Relaxed point defects in Sr3Ru2O7 (Ccce)

Each is one defect in a periodic cell, named by the atoms that it adds and removes. Nearby atoms may have rearranged, and its site needn't be the most stable one. Unless it was free, the lattice is the bulk crystal's, which may come from another functional.

One O vacancy (O55Ru16Sr24, net moment 32 μB), relaxed in r2SCAN:
95
Lattice="0 0 -11.0636 -2.7656 10.2917 5.5318 13.8281 -10.2917 -22.1273" pbc="T T T"
O 12.594 -7.112 -30.564
O 12.261 -7.129 -27.807
Ru 11.052 -7.153 -26.264
O 11.001 -5.17 -26.308
Ru 11.061 -3.174 -26.262
O 11.091 -1.168 -26.226
O 9.48 -3.187 -25.091
O 12.559 -7.107 -25.027
O 9.826 -7.152 -24.734
O 8.333 -5.163 -23.476
Sr 11.091 -5.215 -23.489
Ru 8.299 -3.161 -23.518
Sr 11.097 -1.345 -23.523
O 8.267 -1.152 -23.547
O 9.87 -3.143 -22.32
O 12.398 -7.13 -22.196
O 7.108 -3.148 -21.945
O 11.039 -5.15 -20.765
Sr 8.321 -5.132 -20.774
Ru 11.073 -7.148 -20.73
Ru 11.063 -3.138 -20.745
Sr 8.297 -1.319 -20.738
O 11.082 -1.125 -20.704
O 8.316 1.141 -20.727
O 9.491 -3.157 -19.555
O 9.866 -7.142 -19.16
O 6.746 -3.113 -19.196
Sr 11.043 -5.162 -17.961
O 8.307 -5.135 -17.995
Ru 8.309 -3.132 -17.977
Sr 5.564 -1.272 -18.029
Sr 11.101 -1.329 -17.967
O 8.314 -1.11 -17.97
O 5.467 1.159 -18.007
Sr 8.371 1.387 -17.968
Ru 5.497 3.146 -17.993
O 9.878 -3.142 -16.782
O 4.334 -2.943 -16.781
O 6.774 3.122 -16.459
O 7.091 -3.191 -16.421
Sr 8.262 -5.171 -15.212
Ru 5.517 -3.145 -15.229
Sr 2.784 -1.312 -15.239
Sr 8.292 -1.333 -15.219
O 8.325 1.139 -15.204
Sr 5.563 1.32 -15.225
O 5.612 -1.13 -15.145
O 4.414 3.19 -14.103
O 6.723 -3.289 -13.647
Sr 5.561 -1.35 -12.47
O 2.756 -1.172 -12.454
O 5.495 1.145 -12.46
Sr 2.823 1.268 -12.488
Ru 5.507 3.158 -12.47
Sr 2.794 5.244 -12.474
Sr 8.291 1.323 -12.429
O 4.349 -3.182 -11.265
O 3.901 3.209 -11.328
O 6.708 3.135 -10.9
O 2.676 1.153 -9.798
Ru 2.609 3.16 -9.841
O 2.593 5.145 -9.815
Ru 5.528 -3.145 -9.695
Sr 2.764 -1.332 -9.682
O 5.504 -1.126 -9.69
Sr 5.468 1.361 -9.691
Sr -0.011 1.295 -9.632
Sr -0.067 5.182 -9.613
O 4.282 3.217 -8.513
O 1.189 7.138 -8.492
O 1.471 3.145 -8.204
O 2.691 -1.119 -7.004
Sr 2.731 1.354 -6.97
Sr 2.735 5.096 -6.96
O -0.018 1.135 -6.907
Ru -0.014 3.141 -6.903
O 0.011 5.129 -6.898
Ru 0.007 7.127 -6.906
O 3.908 3.171 -5.763
O 1.182 3.156 -5.324
O -1.181 7.094 -5.318
O 2.786 5.145 -4.153
O 2.784 1.156 -4.134
Sr 0 1.366 -4.093
Ru 2.785 3.157 -4.139
Sr -0.014 5.107 -4.097
O 1.201 7.09 -2.946
O -1.578 6.983 -2.564
O 1.634 3.189 -2.52
Ru 0.013 7.146 -1.372
O 0.142 1.161 -1.245
Ru 0.211 3.155 -1.17
O 0.15 5.126 -1.209
O -1.191 7.142 0.188
O -1.576 7.076 2.965
